Relaxed point defects in AgGa2MgZnNaS6 (C2)

Each is one defect in a periodic cell, named by the atoms that it adds and removes. Nearby atoms may have rearranged, and its site needn't be the most stable one. Unless it was free, the lattice is the bulk crystal's, which may come from another functional.

S in place of one Na atom (Ag4Ga8Mg4Na3S25Zn4, charge +1), loosely relaxed in r2SCAN:
48
Lattice="-2.9476 -8.0658 5.5612 2.9476 -8.0658 -5.5612 11.7072 0 0.001" pbc="T T T"
S 7.078 -8.167 -4.106
S 13.142 -8.012 -4.082
S 3.358 -8.994 -3.19
Ga 5.841 -6.792 -2.879
Na 8.776 -9.608 -2.754
Mg 2.926 -4.089 -2.765
Ga 11.738 -6.861 -2.657
Mg 8.799 -4.223 -2.746
S 4.379 -8.106 -1.589
S 10.058 -13.512 -1.514
S 4.197 -13.62 -1.41
S 10.487 -8.185 -1.399
S 7.118 -5.507 -1.432
S 1.334 -5.445 -1.402
S 7.229 -11.068 -1.164
S 1.465 -10.967 -1.224
S 10.238 -2.969 -1.151
S 4.36 -2.935 -1.136
Ag 11.764 -14.819 -0.215
Ag 5.828 -15.003 0.04
Ga 2.878 -12.252 -0.048
Ga 8.775 -12.298 0.014
Zn 5.775 -9.681 0.044
Zn 0.045 -9.564 -0.014
Ag 8.801 -6.929 -0.018
Ga 5.853 -4.189 0.025
Zn 2.907 -1.441 0.013
Ag 2.825 -6.887 0.126
Ga -0.01 -4.231 0.063
Zn 8.877 -1.506 0.057
S 10.268 -11.022 1.146
S 4.388 -11.076 1.218
S 1.593 -3.052 1.19
S 7.392 -2.954 1.19
S 6.966 -8.145 1.25
S 1.56 -13.491 1.422
S 4.53 -5.521 1.439
S 7.505 -13.597 1.481
S 1.249 -8.245 1.478
S 10.396 -5.537 1.464
Na 8.676 -9.55 2.669
Ga -0.026 -6.965 2.801
Ga 5.836 -6.919 2.77
Mg 2.9 -4.286 2.84
Mg 8.823 -4.151 2.802
Na 3.008 -9.544 2.9
S -1.313 -8.236 4.125
S 4.708 -8.125 4.293

S in place of one Na atom (Ag4Ga8Mg4Na3S25Zn4, charge +3), loosely relaxed in r2SCAN:
48
Lattice="-2.9476 -8.0658 5.5612 2.9476 -8.0658 -5.5612 11.7072 0 0.001" pbc="T T T"
S 7.035 -8.129 -4.11
S 13.387 -7.959 -3.902
Ga 5.814 -6.69 -2.984
Na 8.795 -9.523 -2.783
Mg 8.802 -4.372 -2.8
S 2.959 -9.019 -2.746
Ga 11.796 -6.698 -2.569
S 4.295 -7.978 -1.608
S 10.118 -13.632 -1.492
S 10.559 -8.132 -1.457
S 4.229 -13.596 -1.438
S 7.067 -5.561 -1.435
S 1.387 -5.326 -1.34
S 10.229 -3.036 -1.267
S 7.306 -11.095 -1.213
S 1.431 -10.961 -1.218
S 4.338 -2.942 -1.083
Zn 8.578 -1.858 -0.284
Ag 0.123 -14.896 -0.168
Ga 2.956 -12.229 -0.083
Ag 8.854 -6.921 -0.051
Ag 5.792 -14.997 0.038
Ga 8.841 -12.329 -0.04
Zn 0.031 -9.488 0.012
Ga 5.789 -4.265 0.037
Zn 2.891 -1.421 -0.001
Ag 2.83 -6.856 0.138
Ga -0.034 -4.163 0.089
Zn 6.023 -9.872 0.229
S 10.287 -11.007 1.089
S 4.414 -11.09 1.25
S 7.008 -8.118 1.22
S 7.324 -3.036 1.208
S 1.478 -2.881 1.23
S 7.591 -13.652 1.428
S 1.549 -13.394 1.357
S 10.405 -5.53 1.444
S 1.275 -8.226 1.475
S 4.511 -5.568 1.488
Na 8.699 -9.551 2.638
Mg -0.012 -12.061 2.781
Ga 5.844 -6.994 2.778
Ga -0.007 -6.941 2.782
Mg 2.88 -4.21 2.786
Mg 8.802 -4.213 2.773
Na 2.98 -9.562 2.918
S -1.289 -8.236 4.08
S 4.684 -8.133 4.33

S in place of one Na atom (Ag4Ga8Mg4Na3S25Zn4, charge -1), loosely relaxed in r2SCAN:
48
Lattice="-2.9476 -8.0658 5.5612 2.9476 -8.0658 -5.5612 11.7072 0 0.001" pbc="T T T"
S 7.176 -8.232 -4.122
S 13.015 -8.17 -4.058
Ga 11.789 -6.731 -2.866
Na 8.981 -9.533 -2.762
Mg 8.869 -4.31 -2.677
Ga 5.864 -7.133 -2.65
S 1.239 -10.168 -1.874
S 1.413 -5.315 -1.566
S 4.453 -13.673 -1.498
S 10.093 -13.525 -1.513
S 4.483 -8.422 -1.493
S 10.255 -7.643 -1.507
S 7.112 -5.557 -1.417
S 7.292 -10.938 -1.281
S 4.326 -2.901 -1.269
S 10.21 -2.958 -1.153
S 1.29 -11.798 -0.537
Zn 11.536 -9.103 -0.297
Ag 2.968 -6.924 -0.16
Ga 8.81 -12.159 -0.127
Ga 5.798 -4.186 -0.09
Ag 0.006 -15.024 0.049
Zn 5.841 -9.531 -0.027
Ga 0.104 -4.115 -0.012
Zn 2.918 -1.437 -0.005
Zn 8.825 -1.39 0.026
Ag 5.97 -15.074 0.125
Ga 3.259 -12.59 0.14
Ag 8.715 -6.671 0.312
S 10.266 -10.802 0.977
S 7.332 -2.961 1.069
S 4.593 -11.144 1.245
S 1.44 -2.787 1.218
S 7.559 -13.437 1.341
S 1.217 -8.109 1.278
S 7.058 -8.155 1.411
S 4.501 -5.455 1.388
S 10.514 -5.368 1.51
S 1.749 -13.747 1.577
Mg 0.09 -12.112 2.49
Na 2.939 -9.57 2.618
Mg 2.898 -4.058 2.693
Mg 8.805 -4.046 2.736
Na 8.765 -9.576 2.783
Ga 0.05 -6.885 2.752
Ga 5.811 -6.854 2.753
S 4.606 -8.178 4.112
S -1.233 -8.108 4.116

S in place of one Na atom (Ag4Ga8Mg4Na3S25Zn4, charge -3), loosely relaxed in r2SCAN:
48
Lattice="-2.9476 -8.0658 5.5612 2.9476 -8.0658 -5.5612 11.7072 0 0.001" pbc="T T T"
S 12.648 -8.187 -4.523
S 7.274 -7.908 -4.131
S 2.68 -9.348 -4.047
Mg 8.63 -4.318 -2.903
Na 8.6 -9.608 -2.708
Ga 11.853 -7.07 -2.699
Ga 5.814 -6.979 -2.704
Mg 2.96 -4.285 -2.723
Mg 6.02 -12.322 -2.551
S 1.559 -5.811 -1.587
S 4.152 -13.539 -1.484
S 10.142 -13.576 -1.396
S 4.625 -8.324 -1.403
S 10.45 -8.274 -1.403
S 7.113 -5.56 -1.391
S 9.6 -2.86 -1.415
S 1.408 -10.941 -1.206
S 4.376 -2.988 -1.16
S 7.384 -11.097 -0.942
Zn 8.321 -1.491 -0.243
Ag 0.202 -15.01 -0.069
Ga 2.852 -12.236 -0.094
Zn 0.028 -9.541 0.049
Ag 3.021 -7.073 0.03
Ga 5.826 -4.255 0.032
Ga 0.185 -3.357 0.032
Ag 5.89 -14.579 0.054
Zn 5.908 -9.477 0.07
Ag 8.898 -6.855 0.056
Ga 8.915 -12.327 0.158
Zn 3.098 -1.385 0.159
S 4.4 -11.068 1.075
S 10.353 -11.015 1.306
S 7.214 -2.961 1.266
S 1.245 -8.173 1.442
S 1.662 -13.564 1.457
S 7.195 -8.166 1.5
S 4.569 -5.535 1.492
S 10.394 -5.429 1.506
S 7.611 -13.58 1.593
S 2.08 -2.654 1.704
Na 2.926 -9.678 2.729
Ga -0.102 -6.894 2.72
Ga 5.882 -6.908 2.803
Mg 8.817 -4.145 2.775
Na 8.684 -9.766 3.007
S 4.316 -7.925 4.04
S -1.141 -8.303 4.131

S in place of one Na atom (Ag4Ga8Mg4Na3S25Zn4, charge +2, atomic moments summing to 0.7 μB), relaxed in r2SCAN:
48
Lattice="-2.9476 -8.0658 5.5612 2.9476 -8.0658 -5.5612 11.7072 0 0.001" pbc="T T T"
S 7.043 -8.167 -4.116
S 13.369 -7.88 -3.941
Ga 5.818 -6.748 -2.952
Na 8.793 -9.551 -2.783
Mg 8.801 -4.354 -2.794
Mg 2.939 -4.035 -2.781
S 2.947 -8.92 -2.743
Ga 11.791 -6.749 -2.597
S 4.294 -7.901 -1.569
S 10.104 -13.605 -1.498
S 10.55 -8.169 -1.452
S 4.23 -13.607 -1.441
S 7.086 -5.555 -1.437
S 1.355 -5.339 -1.365
S 10.232 -3.03 -1.252
S 7.292 -11.087 -1.197
S 1.423 -11.015 -1.229
S 4.356 -2.943 -1.111
Zn 8.605 -1.821 -0.266
Ag 0.151 -14.848 -0.199
Ga 2.937 -12.245 -0.091
Ag 8.852 -6.926 -0.07
Ga 8.831 -12.323 -0.026
Zn 0.045 -9.537 -0.012
Ga 5.802 -4.258 0.025
Zn 2.881 -1.466 0.014
Ag 5.794 -15 0.057
Ga -0.011 -4.173 0.095
Zn 5.998 -9.845 0.221
Ag 2.794 -6.793 0.18
S 10.275 -11.01 1.115
S 4.413 -11.095 1.235
S 7.011 -8.118 1.235
S 7.342 -3.028 1.196
S 1.49 -2.927 1.237
S 7.568 -13.642 1.433
S 1.583 -13.415 1.38
S 10.408 -5.541 1.442
S 1.266 -8.242 1.458
S 4.528 -5.533 1.498
Na 8.7 -9.542 2.657
Ga -0.004 -6.957 2.778
Ga 5.843 -6.971 2.777
Mg 2.874 -4.211 2.787
Mg 8.81 -4.222 2.773
Na 2.983 -9.559 2.888
S -1.278 -8.245 4.093
S 4.676 -8.133 4.311

S in place of one Na atom (Ag4Ga8Mg4Na3S25Zn4, charge -2, atomic moments summing to 0.7 μB), loosely relaxed in r2SCAN:
48
Lattice="-2.9476 -8.0658 5.5612 2.9476 -8.0658 -5.5612 11.7072 0 0.001" pbc="T T T"
S 12.757 -8.146 -4.448
S 7.221 -8.069 -4.104
S 2.676 -9.453 -4.021
Mg 8.717 -4.312 -2.84
Mg 11.733 -12.157 -2.674
Na 8.748 -9.611 -2.709
Ga 5.826 -7.015 -2.7
Ga 11.867 -6.954 -2.654
Mg 2.981 -4.265 -2.727
Mg 5.989 -12.315 -2.59
S 1.384 -5.528 -1.494
S 4.178 -13.537 -1.425
S 10.091 -13.54 -1.414
S 4.579 -8.351 -1.441
S 10.5 -8.216 -1.385
S 7.145 -5.573 -1.406
S 9.837 -2.878 -1.355
S 4.456 -2.954 -1.219
S 1.457 -10.931 -1.125
S 7.35 -11.052 -1.013
Ag 2.979 -6.94 -0.152
Zn 8.466 -1.472 -0.23
Ag 0.143 -14.907 -0.136
Ga 2.878 -12.248 -0.006
Ga 5.865 -4.236 0.009
Ag 5.84 -14.791 0.057
Ga 8.85 -12.3 0.126
Zn 0.051 -9.507 0.078
Zn 5.866 -9.486 0.051
Ag 8.878 -6.897 0.059
Zn 3.071 -1.457 0.099
Ga 11.469 -3.508 0.396
S 4.45 -11.082 1.146
S 7.31 -2.956 1.215
S 10.35 -11.031 1.256
S 1.97 -3.003 1.335
S 1.249 -8.063 1.414
S 1.66 -13.613 1.481
S 7.569 -13.622 1.525
S 7.166 -8.178 1.471
S 4.58 -5.514 1.453
S 10.302 -5.447 1.608
Na 2.924 -9.589 2.652
Ga -0.067 -6.879 2.791
Ga 5.878 -6.888 2.761
Na 8.766 -9.69 2.905
S 4.406 -7.989 4.044
S -1.164 -8.266 4.174

S in place of one Ag atom (Ag3Ga8Mg4Na4S25Zn4, charge +3), loosely relaxed in r2SCAN:
48
Lattice="-2.9476 -8.0658 5.5612 2.9476 -8.0658 -5.5612 11.7072 0 0.001" pbc="T T T"
S 13.484 -7.774 -4.546
S 7.051 -8.153 -4.152
Mg 8.782 -4.284 -2.864
Na 8.783 -9.594 -2.832
Na 2.822 -9.53 -2.766
Mg 2.91 -4.097 -2.759
Ga 11.759 -6.644 -2.747
Ga 5.855 -7.007 -2.635
S 9.987 -13.43 -1.631
S 10.673 -8.221 -1.64
S 4.206 -13.58 -1.365
S 1.406 -5.487 -1.368
S 7.164 -5.536 -1.436
S 4.506 -8.189 -1.335
S 10.29 -3.058 -1.316
S 7.229 -10.986 -1.182
S 1.398 -11.05 -1.136
S 4.318 -2.936 -1.134
Zn 8.641 -1.789 -0.422
Ag 8.887 -7.057 -0.202
Ga 8.757 -12.208 -0.061
Ag 5.83 -15.086 0.007
S 0.146 -14.728 -0.023
Ga 2.959 -12.208 0.031
Zn 0.001 -9.517 0.01
Zn 5.831 -9.51 0.021
Ga 5.824 -4.267 -0.011
Ga -0.007 -4.249 0.016
Ag 2.808 -7.064 0.204
Zn 3.004 -1.724 0.325
S 10.273 -11.016 1.147
S 7.359 -2.945 1.079
S 4.426 -10.995 1.23
S 7.513 -13.594 1.346
S 7.153 -8.142 1.337
S 1.403 -3.019 1.299
S 4.492 -5.52 1.416
S 10.305 -5.505 1.392
S 1.706 -13.511 1.604
S 1.047 -8.222 1.636
Ga 5.856 -6.913 2.664
Mg 8.76 -4.098 2.725
Na 8.819 -9.502 2.767
Ga -0.079 -6.703 2.796
Mg 2.912 -4.234 2.845
Na 2.945 -9.517 2.884
S 4.697 -8.09 4.208
S -1.529 -7.912 4.492

S in place of one Ag atom (Ag3Ga8Mg4Na4S25Zn4, charge +1), loosely relaxed in r2SCAN:
48
Lattice="-2.9476 -8.0658 5.5612 2.9476 -8.0658 -5.5612 11.7072 0 0.001" pbc="T T T"
S 7.236 -8.298 -4.153
S 12.849 -8.023 -4.181
Na 2.815 -9.489 -2.878
Ga 11.563 -6.937 -2.767
Mg 2.813 -4.361 -2.849
Mg 8.757 -4.084 -2.757
Na 8.86 -9.78 -2.737
Ga 6.012 -7.116 -2.71
S 4.318 -13.475 -1.489
S 7.166 -5.537 -1.494
S 9.963 -13.495 -1.431
S 4.579 -8.199 -1.42
S 10.343 -8.177 -1.358
S 1.198 -5.539 -1.434
S 4.291 -3.146 -1.283
S 1.366 -10.997 -1.179
S 10.197 -2.844 -1.192
S 7.205 -10.973 -1.087
Ga 3.007 -12.136 -0.148
Ga 11.664 -4.146 -0.066
S 0.825 -15.033 -0.01
Ag 5.859 -14.966 0.018
Ga 8.696 -12.278 0.041
Zn 11.624 -9.504 0.014
Ag 2.898 -6.898 -0.04
Ga 5.841 -4.297 -0.033
Zn 8.729 -1.356 0.004
Zn 5.834 -9.454 0.08
Ag 8.729 -6.923 0.08
Zn 3.086 -1.685 0.086
S 7.359 -3.013 1.064
S 4.357 -10.955 1.2
S 10.258 -11.042 1.213
S 1.461 -2.924 1.162
S 1.822 -13.71 1.325
S 1.195 -8.138 1.403
S 4.492 -5.485 1.421
S 10.357 -5.398 1.433
S 7.362 -13.51 1.5
S 7.067 -8.118 1.499
Ga 0.094 -6.669 2.63
Na 2.8 -9.577 2.822
Ga 5.773 -6.846 2.829
Mg 8.663 -4.175 2.808
Mg 2.966 -4.068 2.755
Na 8.868 -9.44 2.856
S 4.497 -8.155 4.115
S -0.935 -8.025 4.26

S in place of one Ag atom (Ag3Ga8Mg4Na4S25Zn4, charge +2, atomic moments summing to 0.7 μB), loosely relaxed in r2SCAN:
48
Lattice="-2.9476 -8.0658 5.5612 2.9476 -8.0658 -5.5612 11.7072 0 0.001" pbc="T T T"
S 13.199 -8.185 -4.486
S 7.073 -8.114 -4.093
Mg 8.793 -4.256 -2.858
Na 8.773 -9.611 -2.81
Ga 11.786 -6.746 -2.814
Mg 2.933 -4.071 -2.758
Na 2.952 -9.568 -2.729
Ga 5.846 -6.854 -2.686
S 10.015 -13.415 -1.574
S 10.631 -8.204 -1.606
S 4.18 -13.597 -1.358
S 4.543 -8.087 -1.355
S 1.394 -5.509 -1.425
S 7.18 -5.462 -1.413
S 10.254 -3.062 -1.272
S 7.222 -10.981 -1.167
S 1.428 -10.997 -1.147
S 4.305 -2.882 -1.106
Zn 8.752 -1.589 -0.299
Ag 8.88 -6.999 -0.19
Ga 8.768 -12.204 -0.06
S 0.046 -15.192 0.047
Ag 5.849 -15.096 0
Ga 2.947 -12.201 0.048
Zn 0.004 -9.508 0
Zn 5.851 -9.433 -0.003
Ga -0.001 -4.263 0.001
Ga 5.852 -4.17 0.002
Ag 2.836 -6.996 0.19
Zn 2.946 -1.584 0.278
S 10.278 -10.991 1.144
S 7.404 -2.881 1.101
S 4.49 -10.985 1.166
S 7.148 -8.074 1.343
S 1.443 -3.051 1.266
S 7.525 -13.597 1.351
S 4.518 -5.452 1.417
S 10.314 -5.511 1.424
S 1.706 -13.398 1.585
S 1.08 -8.202 1.601
Na 8.719 -9.576 2.704
Ga 5.858 -6.842 2.69
Na 2.934 -9.614 2.8
Ga -0.09 -6.76 2.819
Mg 8.768 -4.081 2.757
Mg 2.904 -4.24 2.856
S 4.625 -8.11 4.088
S -1.493 -8.195 4.448

S in place of one Mg atom (Ag4Ga8Mg3Na4S25Zn4, charge +2), loosely relaxed in r2SCAN:
48
Lattice="-2.9476 -8.0658 5.5612 2.9476 -8.0658 -5.5612 11.7072 0 0.001" pbc="T T T"
S 6.853 -7.825 -4.183
S 12.991 -8.107 -4.122
Na 3.051 -9.514 -2.865
Na 8.6 -9.393 -2.923
Ga 11.737 -6.849 -2.765
Mg 8.769 -4.187 -2.728
Ga 5.831 -6.822 -2.487
S 10.099 -13.681 -1.482
S 4.212 -13.617 -1.475
S 10.428 -8.131 -1.453
S 1.261 -5.493 -1.398
S 1.5 -10.958 -1.274
S 4.571 -8.159 -1.263
S 7.156 -5.42 -1.305
S 7.296 -11.026 -1.223
S 10.155 -2.956 -1.125
S 4.488 -2.83 -0.93
Ga 8.68 -12.465 -0.163
Zn 0.207 -9.34 -0.198
Ag 11.716 -15.121 -0.067
Ga 2.969 -12.214 -0.105
Ag 5.83 -15.061 -0.003
Zn 5.878 -9.579 0.037
Ag 2.856 -6.781 -0.012
Ga 11.65 -4.224 0.025
Zn 2.889 -1.467 0.017
Ag 8.766 -7.038 0.075
Zn 8.777 -1.428 0.062
Ga 5.896 -4.097 0.206
S 10.469 -11.158 0.845
S 4.438 -11.08 1.178
S 1.503 -3.013 1.168
S 7.454 -13.562 1.439
S 1.426 -13.45 1.357
S 1.301 -8.128 1.392
S 7.41 -2.854 1.355
S 7.154 -8.306 1.478
S 10.341 -5.551 1.457
S 4.585 -5.535 1.494
S 0.091 -12.015 2.163
Na 8.892 -9.879 2.726
Ga -0.052 -6.94 2.748
Na 2.895 -9.657 2.789
Ga 5.84 -7.007 2.753
Mg 2.909 -4.23 2.751
Mg 8.783 -4.194 2.817
S -1.298 -8.238 4.084
S 4.563 -8.177 4.178

S in place of one Mg atom (Ag4Ga8Mg3Na4S25Zn4, charge -2), loosely relaxed in r2SCAN:
48
Lattice="-2.9476 -8.0658 5.5612 2.9476 -8.0658 -5.5612 11.7072 0 0.001" pbc="T T T"
S 6.906 -8.132 -4.286
S 12.922 -8.129 -4.169
Na 8.715 -9.674 -3.164
Na 2.873 -9.556 -2.766
Ga 11.647 -6.884 -2.775
Ga 5.799 -6.838 -2.848
Mg 8.798 -4.165 -2.817
S 4.266 -13.582 -1.565
S 10.367 -8.306 -1.577
S 1.202 -5.44 -1.561
S 3.499 -2.74 -1.62
S 9.963 -13.657 -1.47
S 7.31 -5.642 -1.474
S 7.225 -11.005 -1.353
S 4.586 -8.112 -1.434
S 1.476 -11.076 -1.156
S 10.193 -2.931 -1.232
S 5.166 -2.608 -0.406
Ag 2.769 -6.874 -0.161
Zn 2.509 -1.222 -0.18
Ag 5.812 -15.082 -0.066
Ga 8.687 -12.245 -0.1
Zn 11.567 -9.613 -0.051
Zn 5.869 -9.508 -0.106
Ga 11.679 -4.248 -0.086
Ga 2.983 -12.355 -0.007
Ag 8.863 -7.124 0.045
Zn 8.781 -1.512 0.021
Ga 6.179 -4.489 0.161
Ag -0.079 -14.609 0.378
S 10.244 -11.161 1.03
S 4.499 -11.033 1.095
S 1.39 -2.932 1.148
S 1.155 -8.177 1.308
S 7.655 -3.167 1.332
S 7.379 -13.581 1.361
S 7.128 -8.307 1.431
S 4.583 -5.658 1.403
S 10.389 -5.52 1.37
S 1.688 -13.318 1.594
Na 2.717 -9.812 2.648
Mg 2.923 -4.189 2.593
Ga -0.05 -6.909 2.706
Na 8.963 -9.704 2.763
Ga 5.813 -7.081 2.789
Mg 8.884 -4.413 2.98
S 4.511 -8.351 4.088
S -1.6 -7.749 4.095

S in place of one Mg atom (Ag4Ga8Mg3Na4S25Zn4, charge -4), loosely relaxed in r2SCAN:
48
Lattice="-2.9476 -8.0658 5.5612 2.9476 -8.0658 -5.5612 11.7072 0 0.001" pbc="T T T"
S 12.992 -8.29 -4.372
S 7.275 -8.182 -3.953
Ga 11.909 -6.772 -3.127
Na 2.948 -9.609 -2.83
Ga 5.898 -6.881 -2.74
Mg 8.815 -4.227 -2.733
Mg 11.619 -12.194 -2.464
Na 8.922 -9.508 -2.373
S 1.851 -5.505 -2.247
S 10.719 -7.689 -1.534
S 4.208 -13.583 -1.412
S 4.597 -8.135 -1.366
S 10.013 -13.597 -1.302
S 7.198 -5.507 -1.338
S 7.089 -11.128 -1.2
S 10.165 -3.113 -1.16
S 1.465 -10.937 -1.023
S 4.454 -3.028 -1.011
Zn 0.13 -9.198 -0.093
Ag 2.905 -6.698 -0.085
Zn 8.773 -1.628 -0.125
Ag 0.172 -15.021 0.028
Ag 5.815 -15.045 -0.015
Zn 5.887 -9.537 0
Ga 0.194 -4.843 -0.024
Ga 2.977 -12.313 0.092
Ag 8.818 -6.936 0.107
Ga 5.927 -4.164 0.146
Ga 8.882 -12.115 0.152
S 9.717 -9.972 0.181
Zn 3.122 -1.578 0.22
S 4.456 -11.021 1.242
S 1.582 -2.951 1.225
S 7.421 -13.527 1.329
S 1.289 -7.934 1.444
S 7.384 -2.916 1.373
S 1.74 -13.569 1.482
S 7.088 -8.253 1.549
S 4.598 -5.526 1.535
S 10.5 -11.978 1.933
S 10.051 -5.629 1.904
Na 2.717 -9.703 2.74
Mg 2.85 -4.214 2.744
Na 8.933 -9.867 2.824
Ga 5.822 -6.968 2.875
Ga -0.146 -6.921 2.915
S 4.48 -8.273 4.116
S -1.127 -8.372 4.28

S in place of one Mg atom (Ag4Ga8Mg3Na4S25Zn4, charge +1, atomic moments summing to 0.7 μB), loosely relaxed in r2SCAN:
48
Lattice="-2.9476 -8.0658 5.5612 2.9476 -8.0658 -5.5612 11.7072 0 0.001" pbc="T T T"
S 6.902 -7.882 -4.203
S 12.958 -8.1 -4.134
Na 3.027 -9.486 -2.878
Na 8.625 -9.439 -2.947
Ga 11.706 -6.856 -2.756
Mg 8.762 -4.146 -2.73
Ga 5.838 -6.848 -2.557
S 10.078 -13.689 -1.478
S 4.229 -13.585 -1.47
S 10.393 -8.145 -1.467
S 1.227 -5.482 -1.401
S 1.516 -10.936 -1.269
S 4.568 -8.135 -1.292
S 7.149 -5.433 -1.346
S 7.295 -11.023 -1.222
S 10.162 -2.956 -1.108
S 4.449 -2.926 -0.898
Zn 0.157 -9.344 -0.194
Ag 11.719 -15.112 -0.069
Ga 8.696 -12.443 -0.138
Ga 2.984 -12.204 -0.095
Ag 5.877 -14.995 -0.005
Zn 5.878 -9.551 0.026
Ag 2.861 -6.731 -0.024
Ga 11.638 -4.249 0.048
Zn 2.894 -1.489 0.041
Ag 8.746 -6.997 0.056
Zn 8.761 -1.447 0.072
Ga 5.906 -4.158 0.21
S 10.464 -11.132 0.82
S 4.433 -11.028 1.177
S 1.489 -3.016 1.192
S 1.481 -13.423 1.331
S 7.42 -2.915 1.348
S 1.276 -8.075 1.37
S 7.448 -13.525 1.457
S 7.174 -8.328 1.486
S 4.602 -5.582 1.527
S 10.326 -5.535 1.49
S 0.25 -11.876 2.11
Na 8.911 -9.919 2.736
Mg 2.927 -4.232 2.75
Na 2.786 -9.695 2.792
Ga 5.846 -7.075 2.789
Ga -0.053 -6.91 2.778
Mg 8.781 -4.193 2.871
S -1.277 -8.259 4.088
S 4.53 -8.255 4.164

S in place of one Mg atom (Ag4Ga8Mg3Na4S25Zn4, charge -1, atomic moments summing to 0.7 μB), loosely relaxed in r2SCAN:
48
Lattice="-2.9476 -8.0658 5.5612 2.9476 -8.0658 -5.5612 11.7072 0 0.001" pbc="T T T"
S 6.912 -8.117 -4.283
S 12.948 -8.151 -4.172
Na 8.728 -9.615 -3.093
Na 2.912 -9.603 -2.815
Ga 11.679 -6.905 -2.784
Ga 5.778 -6.828 -2.844
Mg 8.827 -4.173 -2.84
S 4.253 -13.577 -1.562
S 3.445 -2.787 -1.559
S 9.965 -13.651 -1.478
S 10.394 -8.28 -1.54
S 7.312 -5.629 -1.496
S 1.233 -5.484 -1.521
S 4.569 -8.12 -1.446
S 7.244 -11.006 -1.343
S 1.475 -11.053 -1.173
S 10.204 -2.935 -1.242
S 5.082 -2.624 -0.414
Ag 5.816 -15.064 -0.069
Ga 8.699 -12.254 -0.089
Zn 11.561 -9.635 -0.05
Zn 5.868 -9.508 -0.124
Ag 2.733 -6.978 -0.11
Ga 11.673 -4.259 -0.104
Zn 2.457 -1.116 -0.126
Ga 2.97 -12.335 -0.014
Zn 8.805 -1.499 0.003
Ag 8.859 -7.105 0.051
Ga 6.204 -4.525 0.151
Ag -0.089 -14.594 0.364
S 10.258 -11.178 1.051
S 4.521 -11.05 1.074
S 1.461 -2.952 1.078
S 7.604 -3.132 1.301
S 7.409 -13.603 1.369
S 1.129 -8.25 1.4
S 7.108 -8.283 1.406
S 4.576 -5.645 1.379
S 10.388 -5.498 1.373
S 1.679 -13.306 1.589
Na 2.814 -9.819 2.633
Mg 2.936 -4.196 2.627
Na 8.921 -9.685 2.712
Ga -0.069 -6.885 2.721
Ga 5.814 -7.068 2.782
Mg 8.858 -4.371 2.961
S 4.511 -8.339 4.096
S -1.63 -7.752 4.08

S in place of one Mg atom (Ag4Ga8Mg3Na4S25Zn4, charge -3, atomic moments summing to 0.7 μB), loosely relaxed in r2SCAN:
48
Lattice="-2.9476 -8.0658 5.5612 2.9476 -8.0658 -5.5612 11.7072 0 0.001" pbc="T T T"
S 13.008 -8.194 -4.261
S 7.256 -8.259 -3.991
Ga 11.817 -6.771 -3
Na 2.959 -9.622 -2.819
Ga 5.935 -6.904 -2.769
Mg 8.815 -4.196 -2.725
Mg 11.645 -12.199 -2.504
Na 8.89 -9.585 -2.365
S 1.555 -5.384 -1.89
S 10.624 -7.773 -1.474
S 4.227 -13.588 -1.412
S 4.653 -8.183 -1.408
S 7.221 -5.501 -1.357
S 10.055 -13.632 -1.325
S 7.092 -11.193 -1.197
S 4.425 -3.063 -1.051
S 10.203 -3.018 -1.143
S 1.488 -10.965 -1.044
Ag 3.003 -6.731 -0.168
Zn 0.169 -9.224 -0.099
Ag 5.808 -15.086 -0.008
Ag 0.18 -14.994 0.036
Zn 5.906 -9.576 -0.013
Ga 0.033 -4.494 -0.015
Zn 8.78 -1.528 -0.023
Ga 2.983 -12.323 0.099
Ag 8.781 -6.921 0.144
Ga 5.93 -4.161 0.112
Zn 3.1 -1.574 0.109
Ga 8.871 -12.21 0.151
S 9.804 -10.133 0.186
S 4.454 -11.012 1.246
S 1.525 -3.01 1.156
S 7.398 -2.915 1.347
S 7.382 -13.561 1.362
S 1.336 -7.901 1.387
S 1.745 -13.575 1.503
S 7.116 -8.273 1.524
S 4.625 -5.539 1.512
S 10.189 -5.523 1.765
S 10.419 -12.03 2.059
Na 2.717 -9.679 2.746
Mg 2.862 -4.258 2.714
Na 8.971 -9.824 2.756
Ga 5.848 -6.985 2.853
Ga -0.082 -6.898 2.86
S 4.516 -8.278 4.124
S -1.143 -8.313 4.22

S in place of one Zn atom (Ag4Ga8Mg4Na4S25Zn3, charge +2), loosely relaxed in r2SCAN:
48
Lattice="-2.9476 -8.0658 5.5612 2.9476 -8.0658 -5.5612 11.7072 0 0.001" pbc="T T T"
S 7.213 -8.223 -4.085
S 12.913 -8.163 -4.111
Ga 11.826 -6.719 -2.854
Mg 3.023 -4.207 -2.854
Na 2.882 -9.664 -2.77
Ga 5.899 -6.974 -2.763
Mg 8.767 -4.14 -2.736
Na 8.909 -9.572 -2.59
S 4.322 -13.61 -1.465
S 1.338 -5.398 -1.455
S 10.041 -13.685 -1.44
S 4.625 -8.257 -1.447
S 7.153 -5.498 -1.443
S 1.483 -11.209 -1.165
S 7.275 -11.076 -1.175
S 10.482 -7.823 -1.195
S 4.37 -2.948 -1.217
S 10.17 -2.911 -1.148
Ag 3.106 -6.76 -0.215
Ag 5.851 -15.064 -0.006
Ag 11.706 -15.052 -0.003
Ga 2.978 -12.38 0.023
Ga 8.728 -12.38 -0.026
Zn 5.852 -9.591 -0.004
S 11.702 -8.944 -0.003
Ga 5.854 -4.187 -0.003
Ga 11.706 -4.105 -0.001
Zn 3.011 -1.431 -0.009
Zn 8.695 -1.429 0
Ag 8.6 -6.762 0.207
S 1.536 -2.91 1.142
S 10.219 -11.209 1.165
S 4.431 -11.074 1.171
S 1.218 -7.824 1.185
S 7.337 -2.948 1.211
S 1.663 -13.685 1.435
S 7.077 -8.255 1.438
S 4.551 -5.495 1.438
S 7.38 -13.611 1.458
S 10.366 -5.396 1.451
Na 2.792 -9.569 2.579
Mg 2.937 -4.139 2.732
Na 8.82 -9.658 2.763
Ga 5.805 -6.971 2.755
Ga -0.121 -6.721 2.846
Mg 8.682 -4.206 2.851
S -1.208 -8.162 4.105
S 4.491 -8.223 4.075
